Relaxed surfaces of Cr3Tc2C4 (R3m)

Miller indices refer to the conventional cell with roughly a = 2.8 Å, c = 38.1 Å. A slab's termination, or an adsorbate's site, needn't be the most stable one. Unless it was free, the lattice is the bulk crystal's, which may come from another functional.

A (10-11) slab (20 C, 15 Cr and 10 Tc atoms), relaxed in r2SCAN with the first 14 atoms held:
45
Lattice="2.7712 0 0 -1.3856 12.545 0 0 0 25.4639" pbc="T T F"
Tc 0 5.333 10.888
Cr 0 2.661 11.059
Cr 1.386 0.319 12.01
Cr 0 10.293 12.174
Tc 0 7.619 12.345
C 0 4.1 12.57
C 0 1.567 12.732
C 1.386 11.587 12.893
C 1.386 9.016 13.058
Tc 1.386 5.486 13.283
Cr 1.386 2.814 13.454
Cr 0 0.472 14.405
Cr 1.386 10.446 14.569
Tc 1.386 7.772 14.74
Cr 1.386 0.078 7.496
Tc 0 7.341 7.562
Cr 0 10.006 7.631
C 0 1.333 7.821
C 0 3.838 7.97
C 1.386 11.293 8.112
C 1.386 8.688 8.223
Tc 1.386 5.141 8.449
Cr 1.386 2.496 8.617
Cr 0 0.163 9.64
Cr 1.386 10.132 9.82
Tc 1.386 7.453 9.912
C 1.386 3.964 10.196
C 1.386 1.431 10.312
C 0 11.44 10.528
C 0 8.836 10.662
C 1.386 4.276 14.972
C 1.386 1.728 15.146
C 0 11.727 15.227
C 0 9.156 15.435
Tc 0 5.65 15.724
Cr 0 2.983 15.855
Cr 1.386 0.626 16.809
Cr 0 10.602 16.929
Tc 0 7.967 17.182
C 1.386 11.88 17.316
C 0 4.444 17.448
C 0 1.797 17.662
C 1.386 9.257 17.672
Cr 1.386 3.035 17.983
Tc 1.386 5.764 18.085

A (10-14) slab (40 C, 30 Cr and 20 Tc atoms), relaxed in r2SCAN with the first 32 atoms held:
90
Lattice="5.5424 0 0 0 12.9219 0 0 0 26.0658" pbc="T T F"
Cr 1.386 1.395 11.084
Cr 4.157 1.395 11.084
C 0 10.506 11.232
C 2.771 10.506 11.232
Tc 1.386 6.505 11.429
Tc 4.157 6.505 11.429
C 0 8.01 11.87
C 2.771 8.01 11.87
C 1.386 3.089 12.302
C 4.157 3.089 12.302
Cr 0 12.191 12.453
Cr 2.771 12.191 12.453
Tc 0 4.583 12.746
Tc 2.771 4.583 12.746
C 1.386 0.63 12.931
C 4.157 0.63 12.931
Cr 0 9.695 13.091
Cr 2.771 9.695 13.091
Cr 0 1.989 13.409
Cr 2.771 1.989 13.409
C 1.386 11.1 13.557
C 4.157 11.1 13.557
Tc 0 7.1 13.754
Tc 2.771 7.1 13.754
C 1.386 8.604 14.195
C 4.157 8.604 14.195
C 0 3.683 14.628
C 2.771 3.683 14.628
Cr 1.386 12.786 14.778
Cr 4.157 12.786 14.778
Tc 1.386 5.177 15.071
Tc 4.157 5.177 15.071
C 1.386 2.024 7.798
C 4.157 2.014 7.809
Tc 2.777 3.336 8.113
Tc 5.537 3.336 8.113
C 1.386 7.151 8.085
Cr 2.772 11.133 8.062
Cr 5.542 11.133 8.062
C 1.386 12.436 8.143
C 4.157 12.433 8.149
Cr 0.032 8.55 8.601
Cr 2.739 8.55 8.601
Cr 0.003 0.778 8.708
Cr 2.768 0.778 8.708
C 4.157 9.918 8.821
C 1.385 9.948 8.923
Tc 2.773 5.892 9.078
Tc 5.541 5.892 9.078
C 4.157 7.395 9.483
C 1.386 7.449 9.611
C 0 2.543 9.977
C 2.771 2.543 9.977
Cr 1.386 11.607 10.149
Cr 4.157 11.601 10.141
Tc 1.386 4.02 10.414
Tc 4.157 3.995 10.418
C 2.774 0.055 10.569
C 5.54 0.055 10.569
Cr 1.386 9.109 10.787
Cr 4.157 9.101 10.773
C 0.001 1.217 15.293
C 2.77 1.217 15.293
Cr 1.386 10.261 15.405
Cr 4.157 10.263 15.394
Cr 1.386 2.581 15.739
Cr 4.157 2.581 15.732
C 2.777 11.654 15.812
C 5.536 11.654 15.812
Tc 1.386 7.662 16.052
Tc 4.157 7.676 16.081
C 0.024 9.148 16.546
C 2.747 9.148 16.546
Cr 0.019 0.452 17.115
Cr 2.752 0.452 17.115
C 1.386 4.362 17.071
C 4.157 4.354 17.089
Tc 2.78 5.846 17.416
Tc 5.534 5.846 17.416
C 1.386 1.754 17.722
C 4.157 1.755 17.698
Cr 2.838 10.862 17.663
Cr 5.475 10.862 17.663
Cr 2.773 3.068 17.799
Cr 5.541 3.068 17.799
C 1.386 12.018 17.882
C 4.157 12.161 17.866
Tc 0.098 8.289 18.374
Tc 2.672 8.289 18.374
C 4.157 9.534 18.732

A (0001) slab (4 C, 3 Cr and 2 Tc atoms), relaxed in r2SCAN with the first 3 atoms held:
9
Lattice="2.7712 0 0 -1.3856 2.3999 0 0 0 24.7704" pbc="T T F"
C 0 1.6 11.145
Cr 0 0 12.475
C 0 1.6 13.675
Tc 0 0 7.266
C 0 1.6 8.542
Cr 0 0 9.9
Cr 1.386 0.8 14.88
C 0 1.6 16.25
Tc 1.386 0.8 17.516

A (01-12) slab (40 C, 30 Cr and 20 Tc atoms), relaxed in r2SCAN with the first 32 atoms held:
90
Lattice="5.5424 0 0 0 12.6213 0 0 0 26.3428" pbc="T T F"
Cr 1.386 12.177 11.036
Cr 4.157 12.177 11.036
C 0 8.201 11.334
C 2.771 8.201 11.334
C 0 10.756 11.66
C 2.771 10.756 11.66
C 0 0.645 11.981
C 2.771 0.645 11.981
C 0 3.162 12.303
C 2.771 3.162 12.303
Tc 0 6.66 12.75
Tc 2.771 6.66 12.75
Cr 1.386 1.732 12.927
Cr 4.157 1.732 12.927
Cr 0 9.318 13.089
Cr 2.771 9.318 13.089
Tc 1.386 4.388 13.266
Tc 4.157 4.388 13.266
Cr 0 11.873 13.416
Cr 2.771 11.873 13.416
C 1.386 7.896 13.714
C 4.157 7.896 13.714
C 1.386 10.452 14.041
C 4.157 10.452 14.041
C 1.386 0.341 14.362
C 4.157 0.341 14.362
C 1.386 2.858 14.683
C 4.157 2.858 14.683
Tc 1.386 6.356 15.13
Tc 4.157 6.356 15.13
Cr 0 1.428 15.307
Cr 2.771 1.428 15.307
C 0.001 1.171 7.354
C 2.772 3.577 7.708
C 0 3.746 7.781
Tc 0 7.277 8
Tc 2.772 7.269 7.998
Cr 1.34 2.304 8.2
Cr 4.204 2.303 8.202
Tc 1.41 4.934 8.425
Tc 4.133 4.935 8.424
Cr 0 9.898 8.537
Cr 2.771 9.889 8.55
Cr 5.542 12.603 8.725
Cr 2.772 12.477 8.843
C 1.385 8.482 8.887
C 4.158 8.482 8.887
C 1.382 11.091 9.205
C 4.16 11.091 9.203
C 1.39 0.98 9.619
C 4.154 0.98 9.619
C 1.376 3.49 9.932
C 4.167 3.49 9.932
Tc 1.379 6.967 10.323
Tc 4.164 6.968 10.323
Cr 0.001 2.05 10.569
Cr 2.771 2.033 10.551
Cr 1.384 9.619 10.713
Cr 4.158 9.619 10.712
Tc 0 4.708 10.865
Tc 2.772 4.699 10.872
Cr 1.386 9.014 15.439
Cr 4.157 9.009 15.444
Tc 2.777 4.066 15.705
Tc 5.537 4.067 15.706
Cr 1.385 11.588 15.778
Cr 4.157 11.583 15.755
C 0.001 7.593 16.066
C 2.771 7.593 16.066
C 2.779 10.149 16.342
C 5.535 10.149 16.342
C 0.005 0.038 16.721
C 2.766 0.038 16.721
C 2.782 2.575 17.23
C 5.532 2.575 17.229
Cr 1.385 1.161 17.51
Tc 2.772 6.124 17.565
Tc 5.542 6.124 17.565
Cr 4.157 1.011 17.651
Cr 0.021 8.755 17.801
Cr 2.75 8.755 17.802
Tc 1.385 3.811 18.023
Tc 4.157 3.793 18.04
Cr 2.822 11.295 18.101
Cr 5.491 11.295 18.1
C 1.386 7.335 18.286
C 4.157 7.324 18.265
C 4.156 9.948 18.358
C 1.385 10.101 18.508
C 4.156 12.46 18.994

A (1 0 -1 10) slab (24 C, 18 Cr and 12 Tc atoms), relaxed in r2SCAN with the first 18 atoms held:
54
Lattice="2.7712 0 0 0 14.857 0 0 0 25.9421" pbc="T T F"
Cr 0 1.213 11.321
Cr 0 13.188 11.265
C 1.386 14.629 11.293
C 0 3.203 11.949
Tc 1.386 4.761 11.902
C 0 9.034 12.02
Tc 1.386 7.467 12.072
Cr 0 11.017 12.652
C 1.386 12.497 12.655
C 0 1.065 13.315
Cr 1.386 2.506 13.344
Cr 1.386 14.48 13.287
Tc 0 6.053 13.925
C 1.386 4.496 13.971
C 1.386 10.326 14.042
Tc 0 8.759 14.094
Cr 1.386 12.309 14.674
C 0 13.79 14.677
C 1.386 12.244 7.138
Cr 0 13.51 7.445
Cr 0 10.837 7.479
C 0 0.588 7.763
Tc 1.386 2.087 7.831
Tc 1.386 4.925 8.024
C 0 6.437 8.011
C 1.386 9.604 8.075
Cr 0 8.38 8.589
Cr 1.386 11.985 9.272
C 0 13.382 9.294
Cr 1.386 14.807 9.337
C 1.386 1.93 9.842
Tc 0 3.479 9.842
Tc 0 6.155 10.04
C 1.386 7.767 10.011
Cr 1.386 9.711 10.632
C 0 11.177 10.605
Cr 0 0.921 15.282
C 1.386 2.391 15.384
Cr 0 3.826 15.403
C 0 5.789 15.987
Tc 1.386 7.368 15.961
C 0 11.597 16.13
Tc 1.386 10.038 16.156
C 1.386 0.163 16.571
Cr 0 13.567 16.63
Cr 1.386 2.288 17.344
Cr 1.386 5.085 17.346
C 0 3.727 17.498
C 1.386 7.079 17.975
Tc 0 8.577 17.983
Tc 0 11.425 18.139
C 1.386 12.934 18.167
C 0 1.212 18.466
Cr 1.386 14.848 18.483

A (10-17) slab (20 C, 15 Cr and 10 Tc atoms), relaxed in r2SCAN with the first 18 atoms held:
45
Lattice="2.7712 0 0 -1.3856 13.7147 0 0 0 24.8231" pbc="T T F"
Tc 1.386 7.669 10.505
Cr 0 13.446 10.55
C 0 9.227 10.684
C 0 1.153 10.79
Cr 1.386 2.574 11.031
Cr 0 11.095 11.601
C 1.386 12.558 11.823
C 1.386 4.45 11.945
Tc 0 5.998 12.129
Cr 0 0.712 12.74
Tc 0 8.649 12.695
C 1.386 10.206 12.875
C 1.386 2.133 12.981
Cr 0 3.554 13.222
Cr 1.386 12.075 13.792
C 0 13.538 14.014
C 0 5.43 14.135
Tc 1.386 6.978 14.319
Cr 0 9.361 7.443
C 1.386 10.731 7.603
C 1.386 2.623 7.74
Tc 0 3.989 7.77
Tc 0 6.678 8.333
C 1.386 8.227 8.382
C 1.386 0.143 8.508
Cr 1.386 12.506 8.459
Cr 0 1.542 8.827
Cr 1.386 10.137 9.46
C 0 11.624 9.696
C 0 3.521 9.758
Tc 1.386 5.043 9.933
Cr 1.386 1.642 14.875
Tc 1.386 9.604 14.886
C 0 3.127 15.137
C 0 11.144 15.067
Cr 1.386 4.535 15.408
Cr 0 13.068 15.985
C 0 0.831 16.177
C 1.386 6.454 16.499
Tc 0 7.987 16.514
Cr 0 2.675 16.914
Tc 0 10.635 17.054
C 1.386 12.01 17.053
Cr 0 5.289 17.382
C 1.386 3.884 17.464

A (1 0 -1 13) slab (24 C, 18 Cr and 12 Tc atoms), relaxed in r2SCAN with the first 18 atoms held:
54
Lattice="2.7712 0 0 -1.3856 16.2754 0 0 0 24.3238" pbc="T T F"
C 1.386 12.726 10.912
C 0 16.241 11.112
Cr 1.386 4.879 11.191
Tc 0 11.178 11.158
C 0 3.446 11.341
Tc 0 8.472 11.326
Cr 1.386 14.772 11.292
Cr 1.386 2.012 11.492
C 1.386 6.932 11.566
C 0 14.26 12.758
C 0 1.5 12.958
Cr 0 6.413 13.037
Tc 1.386 12.711 13.004
Cr 1.386 0.03 13.139
C 1.386 4.979 13.187
Tc 1.386 10.005 13.172
Cr 0 3.545 13.338
C 0 8.465 13.412
C 1.386 9.675 7.267
Tc 0 8.203 7.448
C 0 0.405 7.535
C 0 13.215 7.512
Tc 0 5.263 7.619
Cr 1.386 1.767 7.702
C 1.386 3.742 7.75
Cr 1.386 11.818 7.686
Cr 0 15.264 7.861
C 0 11.235 9.073
Tc 1.386 9.648 9.303
C 1.386 14.752 9.271
Cr 0 3.352 9.381
Tc 1.386 6.941 9.43
C 1.386 1.883 9.527
Cr 0 13.251 9.465
Cr 0 0.46 9.642
C 0 5.393 9.621
C 1.386 15.792 14.682
C 1.386 3.032 14.77
Cr 1.386 7.972 14.895
Tc 0 14.24 14.898
Cr 0 1.56 14.959
C 0 6.538 15.001
Tc 0 11.545 15.042
Cr 1.386 5.038 15.154
C 1.386 9.969 15.279
C 1.386 1.134 16.52
C 0 4.496 16.625
Cr 1.386 3.088 16.696
Cr 0 9.4 16.683
Tc 1.386 15.892 16.69
Cr 0 6.614 16.817
Tc 1.386 12.998 16.89
C 1.386 7.972 17.01
C 0 11.498 17.07

A (01-15) slab (20 C, 15 Cr and 10 Tc atoms), relaxed in r2SCAN with the first 17 atoms held:
45
Lattice="2.7712 0 0 1.3856 13.1429 0 0 0 26.614" pbc="T T F"
Cr 1.386 8.802 11.395
C 2.771 2.16 11.792
C 2.771 7.291 11.752
Cr 1.386 0.641 12.147
Cr 1.386 11.256 12.179
C 2.771 9.745 12.536
Tc 2.771 5.52 12.865
Tc 1.386 3.191 12.961
C 2.771 12.155 13.306
Cr 2.771 8.072 13.681
C 1.386 6.56 14.038
C 1.386 1.43 14.078
Cr 1.386 13.054 14.433
Cr 2.771 10.526 14.465
C 1.386 9.015 14.822
Tc 2.771 2.461 15.247
Tc 1.386 4.789 15.151
C 2.771 3.315 7.46
Cr 1.386 2.039 7.754
Tc 1.386 4.595 8.329
Tc 2.771 6.923 8.311
C 1.386 0.386 8.691
Cr 2.771 9.479 9.33
C 1.386 8.008 9.359
C 1.386 2.847 9.539
Cr 2.771 1.313 9.909
Cr 2.771 12.098 9.946
C 1.386 10.549 10.166
Tc 1.386 6.253 10.533
Tc 2.771 3.919 10.653
C 1.386 12.895 11.046
C 1.386 11.432 15.563
Cr 1.386 7.36 15.938
C 2.771 5.859 16.295
C 2.771 0.681 16.489
Cr 1.386 9.874 16.686
Cr 2.771 12.23 16.67
C 2.771 8.363 17.018
Tc 1.386 1.748 17.488
Tc 2.771 4.141 17.496
C 2.771 10.818 17.907
Cr 2.771 6.696 18.197
C 1.386 5.242 18.396
Cr 2.771 9.152 18.818
C 1.386 7.928 19.052

A (01-18) slab (20 C, 15 Cr and 10 Tc atoms), relaxed in r2SCAN with the first 17 atoms held:
45
Lattice="2.7712 0 0 0 14.0603 0 0 0 24.9545" pbc="T T F"
Tc 0 3.119 10.678
Tc 1.386 5.433 10.962
Cr 0 11.204 11.217
C 1.386 9.655 11.324
C 0 1.2 11.494
Cr 1.386 13.704 11.597
Cr 1.386 7.818 12.181
C 0 6.269 12.288
C 1.386 11.908 12.475
Tc 1.386 2.027 12.815
Tc 0 4.34 13.099
Cr 1.386 10.112 13.354
C 0 8.563 13.461
C 1.386 0.108 13.631
Cr 0 12.612 13.733
Cr 0 6.726 14.318
C 1.386 5.177 14.425
C 0 3.073 7.433
Cr 1.386 1.755 7.517
C 0 8.478 8.127
Cr 1.386 9.845 8.069
C 1.386 14.008 8.142
Tc 1.386 4.186 8.489
Tc 0 6.574 8.804
C 0 10.814 9.129
Cr 1.386 12.384 9.155
C 1.386 2.245 9.389
Cr 0 0.668 9.497
Cr 0 8.92 10.064
C 1.386 7.332 10.151
C 0 13.005 10.366
C 0 10.826 14.596
Tc 0 0.894 15.029
Tc 1.386 3.239 15.238
C 1.386 7.525 15.53
Cr 0 9.088 15.452
Cr 1.386 11.413 15.84
C 0 12.959 16.041
Cr 1.386 5.644 16.43
C 0 4.033 16.567
C 1.386 9.795 16.812
Tc 1.386 14.011 17.055
Tc 0 2.207 17.382
C 0 6.71 17.432
Cr 1.386 7.987 17.414
